Relaxed structures: P63/mmc Cd(0001) on R-3m RbLaSe2(0001)

9 cells of Cd(0001) on 4 of RbLaSe2(0001), with [1-210] along [1-210]; the film is strained by −0.6% and −0.6% in the plane and +1.6% along its normal. The learned potential PET-MAD placed the film on the substrate, for up to three pairs of terminations. DFT then relaxed up to 6 Å on each side of the interface, with the rest of the substrate held and the rest of the film rigid, and the same atoms of each slab alone.

The interface (Cd45La12Rb12Se24), relaxed in r2SCAN+rVV10:
93
Lattice="-8.8856 0 0 4.4428 -7.6952 0 0 0 50.4" pbc="T T F"
Rb -2.254 -3.869 6.551
Rb -4.475 -0.021 6.551
Se -4.442 -5.13 8.592
Se -0.011 -5.135 8.55
Se -6.664 -1.282 8.592
Se -2.232 -1.287 8.55
La -2.246 -6.425 10.191
La 2.24 -6.402 10.152
La -4.468 -2.578 10.191
La 0.019 -2.554 10.152
Se -2.221 -3.848 11.782
Se 2.221 -3.848 11.782
Se -4.443 0 11.782
Se 0 0 11.782
Rb -4.443 -5.13 14.111
Rb 0 -5.13 14.111
Rb -6.664 -1.282 14.111
Rb -2.221 -1.282 14.111
Se -2.221 -6.413 16.439
Se 2.221 -6.413 16.439
Se -4.443 -2.565 16.439
Se 0 -2.565 16.439
La -2.221 -3.848 18.054
La 2.221 -3.848 18.054
La -4.443 0 18.054
La 0 0 18.054
Se -4.443 -5.13 19.669
Se 0 -5.13 19.669
Se -6.664 -1.282 19.669
Se -2.221 -1.282 19.669
Rb -2.221 -6.413 21.997
Rb 2.221 -6.413 21.997
Rb -4.443 -2.565 21.997
Rb 0 -2.565 21.997
Se -4.424 -7.685 24.303
Se -2.233 -3.854 24.306
Se -6.646 -3.837 24.302
Se -4.456 -0.008 24.307
La -4.461 -5.14 25.945
La 0.022 -5.118 25.896
La -6.685 -1.294 25.948
La -2.2 -1.269 25.897
Se -2.213 -6.41 27.521
Se 2.221 -6.411 27.503
Se -4.438 -2.557 27.523
Se -0.007 -2.568 27.509
Rb 0.026 -7.676 29.513
Rb -2.218 -3.845 29.508
Cd 3.43 -7.523 32.597
Cd 1.95 -4.961 32.593
Cd 0.468 -2.394 32.572
Cd -2.492 -7.522 32.684
Cd -5.45 -2.394 32.681
Cd -3.977 -4.963 32.779
Cd -1 -4.965 32.848
Cd -2.491 -2.383 32.876
Cd 0.481 -7.52 32.98
Cd -6.939 -1.535 35.432
Cd -3.975 -6.67 35.454
Cd 1.975 -6.654 35.522
Cd -5.462 -4.096 35.452
Cd -2.491 -4.099 35.529
Cd 0.485 -4.091 35.481
Cd -0.992 -1.528 35.488
Cd -1.02 -6.661 35.551
Cd -3.976 -1.541 35.557
Cd -2.486 -7.519 38.221
Cd 0.475 -7.519 38.221
Cd 3.437 -7.519 38.221
Cd -3.967 -4.954 38.221
Cd -1.006 -4.954 38.221
Cd 1.956 -4.954 38.221
Cd -5.448 -2.389 38.221
Cd -2.486 -2.389 38.221
Cd 0.475 -2.389 38.221
Cd -3.967 -6.666 40.984
Cd -1.005 -6.666 40.984
Cd 1.956 -6.666 40.984
Cd -5.448 -4.101 40.984
Cd -2.486 -4.101 40.984
Cd 0.475 -4.101 40.984
Cd -6.929 -1.536 40.984
Cd -3.967 -1.536 40.984
Cd -1.006 -1.536 40.984
Cd -2.495 -7.526 43.826
Cd 0.467 -7.526 43.826
Cd 3.429 -7.526 43.826
Cd -3.976 -4.961 43.826
Cd -1.014 -4.961 43.826
Cd 1.948 -4.961 43.826
Cd -5.457 -2.396 43.826
Cd -2.495 -2.396 43.826
Cd 0.467 -2.396 43.826

The strained slab of P63/mmc Cd(0001) alone (Cd45), relaxed in r2SCAN+rVV10:
45
Lattice="-8.8856 0 0 4.4428 -7.6952 0 0 0 25.6" pbc="T T F"
Cd -2.476 -7.522 7.341
Cd 0.486 -7.522 7.341
Cd 3.448 -7.522 7.341
Cd -3.957 -4.957 7.341
Cd -0.995 -4.957 7.341
Cd 1.967 -4.957 7.341
Cd -5.438 -2.392 7.341
Cd -2.476 -2.392 7.341
Cd 0.486 -2.392 7.341
Cd -3.96 -6.663 10.082
Cd -0.998 -6.663 10.082
Cd 1.964 -6.663 10.082
Cd -5.441 -4.098 10.082
Cd -2.479 -4.098 10.082
Cd 0.483 -4.098 10.082
Cd -6.922 -1.533 10.082
Cd -3.96 -1.533 10.082
Cd -0.998 -1.533 10.082
Cd -2.474 -7.52 12.794
Cd 0.487 -7.52 12.794
Cd 3.449 -7.52 12.794
Cd -3.955 -4.955 12.794
Cd -0.993 -4.955 12.794
Cd 1.968 -4.955 12.794
Cd -5.436 -2.39 12.794
Cd -2.474 -2.39 12.794
Cd 0.487 -2.39 12.794
Cd -3.955 -6.667 15.557
Cd -0.993 -6.667 15.557
Cd 1.969 -6.667 15.557
Cd -5.436 -4.102 15.557
Cd -2.474 -4.102 15.557
Cd 0.487 -4.102 15.557
Cd -6.917 -1.537 15.557
Cd -3.955 -1.537 15.557
Cd -0.993 -1.537 15.557
Cd -2.483 -7.527 18.399
Cd 0.479 -7.527 18.399
Cd 3.441 -7.527 18.399
Cd -3.964 -4.962 18.399
Cd -1.002 -4.962 18.399
Cd 1.96 -4.962 18.399
Cd -5.445 -2.397 18.399
Cd -2.483 -2.397 18.399
Cd 0.479 -2.397 18.399
